Relaxed point defects in Zr2ON2 (C2/m)

Each is one defect in a periodic cell, named by the atoms that it adds and removes. Nearby atoms may have rearranged, and its site needn't be the most stable one. Unless it was free, the lattice is the bulk crystal's, which may come from another functional.

One interstitial Au atom (AuN30O15Zr30, charge +1), loosely relaxed in r2SCAN:
76
Lattice="5.353 1.648 8.105 1.4864 6.592 -8.0986 -6.8394 8.24 -0.0064" pbc="T T T"
Zr -2.85 11.53 -6.952
Zr 0.587 8.181 -6.429
N -3.998 13.048 -5.666
N 0.57 6.438 -5.316
N 0.588 9.954 -5.327
O -1.494 8.204 -5.226
O -1.724 11.527 -5.063
Zr 2.576 6.539 -4.279
Au 0.752 3.335 -4.057
Zr -3.46 11.564 -3.855
Zr -0.906 6.504 -3.815
Zr -0.915 9.784 -3.836
Zr -0.946 13.32 -3.817
O -3.131 9.654 -3.156
O 3.422 8.23 -3.067
O -3.147 13.409 -3.036
N 1.07 6.545 -2.745
N 0.95 9.844 -2.749
N -1.241 8.08 -2.363
N -1.415 11.533 -2.438
N -1.322 4.942 -2.347
N -5.087 11.505 -2.325
N -1.148 14.944 -2.339
Zr 0.767 4.923 -1.498
Zr 0.735 8.186 -1.527
Zr 0.699 11.528 -1.53
Zr 0.617 1.681 -1.435
Zr -2.543 6.572 -1.108
Zr 4.355 8.289 -1.113
Zr -2.446 9.848 -1.043
Zr -2.38 13.242 -0.987
N -4.425 9.8 -0.256
N 2.386 11.56 -0.277
N 2.472 5.029 -0.228
N -4.482 6.565 -0.179
N 2.412 8.348 -0.248
O -0.158 9.917 -0.088
O -0.113 13.121 -0.066
O 0.007 0.02 -0.006
O 0.132 3.402 0.057
O 0.176 6.608 0.082
N 4.443 6.723 0.245
N -2.396 8.176 0.242
N 4.501 9.958 0.168
N -2.453 11.496 0.222
N -2.367 4.962 0.274
Zr 2.398 3.281 0.977
Zr 2.469 6.676 1.037
Zr -4.341 8.231 1.105
Zr 2.564 9.948 1.101
Zr -0.599 14.843 1.424
Zr -0.677 4.992 1.523
Zr -0.716 8.334 1.516
Zr -0.748 11.599 1.491
N 1.164 1.576 2.333
N 5.099 5.019 2.311
N 1.343 11.583 2.349
N 1.437 4.984 2.43
N 1.259 8.443 2.357
N -0.927 6.677 2.741
N -1.05 9.976 2.737
O 3.17 3.106 3.026
O -3.404 8.288 3.058
O 3.147 6.864 3.154
Zr 0.965 3.198 3.807
Zr 3.477 4.947 3.849
Zr 0.937 6.735 3.835
Zr 0.923 10.015 3.812
Zr -2.555 9.975 4.27
O 1.744 4.996 5.058
O 1.514 8.317 5.217
N -0.57 6.566 5.32
N -0.555 10.083 5.309
N 4.013 3.471 5.653
Zr -0.571 8.338 6.421
Zr 2.869 4.997 6.944

One interstitial Au atom (AuN30O15Zr30, charge -1), loosely relaxed in r2SCAN:
76
Lattice="5.353 1.648 8.105 1.4864 6.592 -8.0986 -6.8394 8.24 -0.0064" pbc="T T T"
Zr -2.78 11.554 -7.004
Zr 0.886 8.169 -6.65
N -0.245 6.604 -5.8
N -3.944 13.188 -5.774
N 0.573 9.694 -5.317
O -1.576 11.439 -5.157
O -2.199 8.483 -4.957
Zr -4.384 11.611 -4.296
Zr -1.84 6.588 -4.201
Au 0.76 6.593 -4.053
Zr 3.369 6.552 -3.901
Zr -0.921 9.768 -3.827
Zr -0.906 13.046 -3.828
O -3.12 12.898 -3.15
O 3.72 8.425 -3.079
O -3.788 9.939 -2.936
N 0.955 3.46 -2.804
N 1.066 9.783 -2.748
N -1.386 5.022 -2.368
N -1.391 14.785 -2.413
N 1.772 6.552 -2.31
N -1.375 8.2 -2.338
N -1.224 11.339 -2.342
Zr -5.934 9.97 -1.681
Zr 0.647 4.977 -1.472
Zr 0.725 8.169 -1.499
Zr 0.749 11.429 -1.524
Zr -2.49 6.589 -1.191
Zr -2.536 9.822 -1.11
Zr 4.452 8.241 -0.992
Zr -2.43 13.119 -1.042
N 2.428 4.831 -0.262
N -4.448 6.569 -0.291
N 2.474 8.268 -0.256
N 2.427 11.589 -0.259
N -4.458 9.812 -0.229
O -0.145 13.169 -0.085
O -0.084 16.379 -0.065
O 0.026 3.279 -0.006
O 0.119 6.637 0.06
O 0.18 9.838 0.076
N -2.349 4.971 0.216
N -2.387 11.433 0.247
N 4.41 6.518 0.259
N -2.353 8.215 0.277
N 4.455 9.959 0.252
Zr 2.433 6.542 0.991
Zr 2.475 9.908 1.035
Zr 2.505 3.234 1.093
Zr -4.308 8.199 1.178
Zr 6.151 6.626 1.51
Zr -0.7 8.227 1.541
Zr -0.723 11.602 1.529
Zr -0.838 4.823 1.641
N 1.207 4.816 2.32
N 1.257 11.68 2.329
N 1.428 1.531 2.361
N 1.429 8.237 2.408
N -0.924 9.936 2.738
N -1.024 13.247 2.742
N -0.892 6.563 2.769
O -3.135 8.198 3.045
O 3.477 3.323 3.056
O 3.168 6.368 3.073
Zr 1.104 3.199 3.817
Zr 0.981 6.463 3.809
Zr 0.941 9.976 3.815
Zr 4.286 4.996 4.278
Zr -2.427 9.973 4.281
O 1.932 4.873 5.028
O 1.69 8.236 5.046
N -0.558 9.856 5.319
N -0.524 6.488 5.353
N 4.201 3.381 5.773
Zr -0.751 8.2 6.551
Zr 2.888 4.964 6.997

One interstitial Au atom (AuN30O15Zr30, atomic moments summing to 0.7 μB), loosely relaxed in r2SCAN:
76
Lattice="5.353 1.648 8.105 1.4864 6.592 -8.0986 -6.8394 8.24 -0.0064" pbc="T T T"
Zr -2.84 11.529 -6.935
Zr 0.592 8.173 -6.425
N -3.963 13.079 -5.707
N 0.571 6.428 -5.313
N 0.59 9.943 -5.325
O -1.497 8.196 -5.211
O -1.693 11.529 -5.055
Zr 2.579 6.54 -4.281
Au 0.752 3.321 -4.054
Zr -3.475 11.551 -3.883
Zr -0.911 6.505 -3.815
Zr -0.914 9.79 -3.832
Zr -0.952 13.313 -3.817
O -3.127 9.645 -3.162
O 3.414 8.222 -3.065
O -3.145 13.409 -3.057
N 1.065 6.537 -2.747
N 0.951 9.837 -2.747
N -1.239 8.078 -2.355
N -1.41 11.53 -2.423
N -1.355 4.95 -2.335
N -5.091 11.514 -2.312
N -1.151 14.948 -2.339
Zr 0.746 4.915 -1.501
Zr 0.738 8.18 -1.526
Zr 0.708 11.533 -1.536
Zr 0.615 1.696 -1.441
Zr -2.549 6.572 -1.108
Zr 4.361 8.295 -1.109
Zr -2.449 9.855 -1.044
Zr -2.388 13.236 -0.995
N 2.416 8.344 -0.253
N -4.426 9.808 -0.256
N 2.384 11.557 -0.284
N 2.469 5.025 -0.242
N -4.478 6.563 -0.198
O -0.158 9.914 -0.093
O -0.106 13.117 -0.068
O 0.009 0.021 -0.004
O 0.125 3.406 0.06
O 0.176 6.61 0.085
N 4.445 6.715 0.248
N -2.398 8.178 0.246
N 4.497 9.96 0.19
N -2.45 11.498 0.234
N -2.366 4.965 0.279
Zr 2.407 3.287 0.986
Zr 2.469 6.668 1.038
Zr -4.343 8.227 1.101
Zr 2.568 9.949 1.101
Zr -0.598 14.824 1.433
Zr -0.689 4.988 1.529
Zr -0.718 8.34 1.516
Zr -0.728 11.606 1.494
N 1.168 1.573 2.332
N 5.108 5.008 2.304
N 1.258 8.443 2.348
N 1.374 11.573 2.331
N 1.429 4.989 2.416
N -0.931 6.685 2.739
N -1.046 9.983 2.739
O 3.164 3.109 3.048
O -3.396 8.299 3.058
O 3.145 6.874 3.156
Zr 0.97 3.207 3.808
Zr 0.933 6.73 3.826
Zr 0.929 10.015 3.808
Zr 3.493 4.967 3.875
Zr -2.561 9.979 4.272
O 1.712 4.994 5.049
O 1.517 8.326 5.202
N -0.572 6.578 5.318
N -0.553 10.093 5.306
N 3.981 3.443 5.697
Zr -0.574 8.347 6.419
Zr 2.859 4.995 6.928

One interstitial Au atom (AuN30O15Zr30, charge +2, atomic moments summing to 0.7 μB), loosely relaxed in r2SCAN:
76
Lattice="5.353 1.648 8.105 1.4864 6.592 -8.0986 -6.8394 8.24 -0.0064" pbc="T T T"
Zr -2.847 11.507 -6.953
Zr 0.591 8.187 -6.434
N -4.035 13.009 -5.629
N 0.583 6.436 -5.32
N 0.589 9.956 -5.331
O -1.484 8.2 -5.237
O -1.725 11.535 -5.07
Zr 2.579 6.553 -4.259
Au 0.753 3.324 -4.054
Zr -0.9 6.507 -3.825
Zr -0.911 9.779 -3.842
Zr -3.449 11.548 -3.84
Zr -0.941 13.312 -3.815
O -3.128 9.641 -3.151
O 3.439 8.249 -3.063
O -3.143 13.406 -3.033
N 1.073 6.545 -2.744
N 0.948 9.842 -2.749
N -1.319 4.939 -2.359
N -1.241 8.075 -2.363
N -1.419 11.525 -2.44
N -5.084 11.5 -2.325
N -1.149 14.95 -2.343
Zr 0.765 4.929 -1.492
Zr 0.735 8.188 -1.523
Zr 0.697 11.527 -1.531
Zr 0.618 1.675 -1.422
Zr -2.551 6.581 -1.114
Zr 4.362 8.27 -1.109
Zr -2.431 9.843 -1.047
Zr -2.381 13.231 -0.985
N 2.419 8.349 -0.25
N -4.423 9.804 -0.264
N 2.384 11.557 -0.27
N 2.473 5.032 -0.23
N -4.499 6.565 -0.149
O -0.164 9.919 -0.088
O -0.12 13.119 -0.068
O 0.009 0.021 -0.004
O 0.138 3.404 0.06
O 0.182 6.605 0.082
N 4.517 9.957 0.141
N -2.4 8.174 0.243
N -2.455 11.491 0.222
N -2.366 4.965 0.264
N 4.441 6.718 0.255
Zr 2.399 3.292 0.976
Zr 2.451 6.679 1.041
Zr -4.343 8.253 1.1
Zr 2.571 9.94 1.107
Zr -0.6 14.847 1.411
Zr -0.679 4.994 1.524
Zr -0.715 8.332 1.515
Zr -0.747 11.593 1.485
N 1.167 1.57 2.336
N 5.101 5.023 2.315
N 1.438 4.994 2.433
N 1.26 8.446 2.355
N 1.338 11.584 2.355
N -0.928 6.68 2.742
N -1.055 9.976 2.736
O 3.163 3.112 3.023
O 3.145 6.877 3.147
O -3.421 8.271 3.056
Zr 0.959 3.207 3.807
Zr 3.468 4.967 3.833
Zr 0.931 6.74 3.836
Zr 0.918 10.013 3.817
Zr -2.561 9.966 4.251
O 1.744 4.988 5.063
O 1.503 8.32 5.229
N -0.571 6.565 5.324
N -0.565 10.085 5.311
N 4.052 3.511 5.621
Zr -0.573 8.334 6.426
Zr 2.866 5.015 6.946

One interstitial Au atom (AuN30O15Zr30, charge +4, atomic moments summing to 0.7 μB), loosely relaxed in r2SCAN:
76
Lattice="5.353 1.648 8.105 1.4864 6.592 -8.0986 -6.8394 8.24 -0.0064" pbc="T T T"
Zr -2.845 11.516 -7.022
Zr 0.746 8.159 -6.505
N -4.01 13.174 -5.725
N 0.238 6.473 -5.346
N 0.501 9.803 -5.308
O -2.035 8.328 -5.055
O -1.792 11.517 -5.057
Zr 2.956 6.662 -4.158
Au 0.759 4.935 -4.062
Zr -3.807 11.477 -4.087
Zr -1.497 6.643 -3.999
Zr -0.985 9.821 -3.8
Zr -0.945 13.2 -3.8
O 3.534 8.314 -3.053
O -3.295 9.782 -3.051
O -3.109 13.212 -3.103
N 1.275 3.408 -2.766
N 0.994 9.841 -2.766
N 1.299 6.439 -2.739
N -1.329 4.947 -2.381
N -1.244 8.117 -2.377
N -1.291 11.474 -2.335
N -1.19 14.887 -2.318
Zr 0.778 8.149 -1.632
Zr -6.08 9.968 -1.611
Zr 0.7 11.477 -1.521
Zr 0.628 4.94 -1.272
Zr -2.495 6.603 -1.085
Zr 4.42 8.26 -1.047
Zr -2.403 9.881 -1.022
Zr -2.398 13.174 -1.03
N 2.448 4.928 -0.285
N 2.423 8.251 -0.304
N -4.411 9.868 -0.296
N 2.4 11.56 -0.265
N -4.455 6.59 -0.217
O 0.049 3.286 0.008
O 0.09 6.583 0.004
O 6.808 8.251 -0.011
O 0.001 9.885 -0.009
O -0.075 13.184 -0.014
N -2.373 4.943 0.212
N 4.41 6.608 0.281
N -2.387 8.208 0.258
N 4.429 9.907 0.287
N -2.404 11.524 0.298
Zr 2.438 3.276 1.043
Zr 2.418 6.601 1.024
Zr 2.429 9.888 1.02
Zr -4.33 8.267 1.06
Zr -0.605 14.835 1.251
Zr -0.685 8.298 1.513
Zr -0.827 4.914 1.649
Zr -0.758 11.623 1.627
N 1.273 1.567 2.349
N 1.215 4.891 2.309
N 1.3 8.3 2.32
N 1.264 11.662 2.378
N 5.54 5.097 2.724
N -0.963 6.64 2.758
N -0.978 9.932 2.758
O 3.318 3.22 3.053
O 3.126 6.577 3.1
O -3.355 8.268 3.093
Zr 1.006 3.268 3.806
Zr 0.967 6.578 3.792
Zr 1.009 9.95 3.791
Zr 3.894 4.877 4.153
Zr -2.475 9.92 4.284
O 1.884 4.916 4.999
O 1.811 8.258 5.052
N -0.505 6.543 5.333
N -0.481 9.973 5.298
N 4.097 3.378 5.748
Zr -0.635 8.271 6.438
Zr 2.86 4.92 7.031

One interstitial Au atom (AuN60O30Zr60, charge +3), relaxed in r2SCAN:
151
Lattice="-5.353 8.24 -8.105 -5.353 -8.24 -8.105 -13.6787 0 -0.0128" pbc="T T T"
N -19.957 -0.002 -15.961
Zr -21.906 0.009 -15.146
Zr -18.262 -0.009 -14.688
N -9.409 -1.642 -13.866
N -16.259 -0.03 -13.924
N -9.414 1.7 -13.839
N -18.523 1.629 -13.453
N -18.553 -1.62 -13.423
N -11.697 0.022 -13.426
O -14.224 1.58 -13.156
O -14.149 -1.655 -13.136
O -20.99 0.005 -13.127
Zr -16.46 -1.647 -12.387
Zr -9.626 -0.016 -12.365
Zr -16.539 1.604 -12.404
Zr -9.644 -3.293 -12.344
Zr -9.245 3.224 -12.279
Zr -13.25 -3.295 -11.982
Zr -20.112 -1.648 -11.957
Zr -13.27 -0.02 -11.964
Zr -13.631 3.225 -12.03
Zr -20.027 1.602 -11.935
O -8.745 -4.935 -11.191
O -15.613 -3.297 -11.204
O -8.75 -1.655 -11.19
O -15.585 0.002 -11.212
O -8.674 1.577 -11.164
O -15.672 3.265 -11.218
O -8.514 4.953 -11.226
N -18.021 -4.973 -10.921
N -11.203 -3.3 -10.894
N -18.02 -1.624 -10.922
N -11.196 0.014 -10.901
N -18.043 1.628 -10.884
N -10.983 3.396 -10.877
N -18.05 4.943 -10.878
N -13.486 -4.947 -10.46
N -13.485 -1.645 -10.462
N -13.482 1.689 -10.483
N -20.295 -3.296 -10.435
N -20.311 -0.029 -10.419
N -20.302 3.26 -10.433
N -13.589 4.942 -10.412
Zr -18.236 -3.298 -9.784
Zr -18.31 -6.582 -9.654
Zr -11.481 -4.954 -9.681
Zr -11.479 -1.644 -9.685
Zr -18.309 -0.014 -9.656
Zr -11.452 1.671 -9.734
Zr -18.308 3.283 -9.656
Zr -18.302 6.606 -9.659
Zr -11.595 4.943 -9.412
Zr -14.668 -6.598 -9.193
Zr -7.832 -4.946 -9.176
Zr -14.653 -3.297 -9.218
Zr -7.835 -1.645 -9.178
Zr -14.667 0.008 -9.196
Zr -14.686 3.315 -9.156
Zr -14.687 6.574 -9.156
Zr -7.767 1.63 -9.126
Zr -7.759 4.948 -9.133
N -16.618 -6.586 -8.377
N -9.793 -4.949 -8.405
N -16.612 -3.297 -8.427
N -9.795 -1.639 -8.406
N -16.616 -0.001 -8.377
N -9.775 1.671 -8.425
N -16.634 3.299 -8.363
N -9.756 4.946 -8.402
N -16.633 6.591 -8.36
O -12.179 0.041 -8.151
O -5.356 -8.201 -8.072
O -12.18 -6.629 -8.149
O -19.023 -4.928 -8.11
O -12.158 -3.294 -8.11
O -19.013 -1.663 -8.11
O -5.369 1.61 -8.075
O -12.203 3.315 -8.128
O -5.386 4.944 -8.112
O -12.204 6.575 -8.131
N -14.587 -4.941 -7.872
N -14.588 -1.65 -7.874
N -14.603 1.652 -7.858
N -7.766 -6.573 -7.798
N -7.786 -3.293 -7.825
N -7.766 -0.021 -7.798
N -7.747 3.292 -7.817
N -14.611 4.944 -7.805
N -7.748 6.602 -7.817
Zr -9.77 -6.609 -7.092
Zr -16.533 -4.925 -7.073
Zr -9.78 -3.293 -7.088
Zr -16.534 -1.664 -7.081
Zr -9.771 0.021 -7.093
Zr -16.551 1.643 -7.039
Zr -9.708 3.297 -7.048
Zr -16.568 4.946 -7.016
Zr -9.708 6.596 -7.047
Zr -5.946 -3.293 -6.823
Zr -12.915 -4.953 -6.575
Zr -12.914 -1.632 -6.578
Zr -12.909 1.663 -6.582
Zr -6.091 -6.56 -6.489
Zr -6.09 -0.022 -6.49
Zr -6.064 3.295 -6.535
Zr -12.979 4.947 -6.458
Zr -6.06 6.605 -6.541
N -10.92 -4.979 -5.806
N -3.955 -3.293 -5.805
N -10.922 -1.608 -5.807
N -10.906 1.678 -5.817
N -4.058 3.295 -5.762
N -10.921 4.946 -5.802
N -4.06 -0.036 -5.742
N -6.584 -4.832 -5.365
N -13.168 -3.291 -5.355
N -6.553 -1.75 -5.354
N -13.176 0.024 -5.351
N -6.347 1.635 -5.321
N -13.199 3.275 -5.318
N -6.338 4.951 -5.327
O -8.865 0.065 -5.053
O -15.542 -4.974 -5.02
O -9.028 -3.289 -4.992
O -15.55 -1.613 -5.019
O -15.637 1.648 -5.023
O -8.791 3.306 -5.033
O -15.614 4.945 -5.029
Zr -11.205 -3.294 -4.312
Zr -11.186 0.046 -4.299
Zr -4.272 1.671 -4.259
Zr -11.108 3.297 -4.281
Zr -3.921 -1.573 -4.202
Au -6.092 -3.303 -4.068
Zr -8.269 -1.575 -3.924
Zr -7.918 1.668 -3.857
Zr -14.76 3.297 -3.85
Zr -14.658 -3.29 -3.817
Zr -14.681 0.047 -3.832
O -10.317 -1.614 -3.109
O -3.324 0.066 -3.065
O -10.229 1.647 -3.109
N -5.633 -1.757 -2.77
N -12.693 0.021 -2.783
N -5.844 1.63 -2.797
N -8.129 -0.041 -2.376
N -14.943 -1.607 -2.323
N -14.962 1.678 -2.313
Zr -6.096 -0.029 -1.632
Zr -2.421 0.02 -1.028
N -4.425 -0.018 -0.32
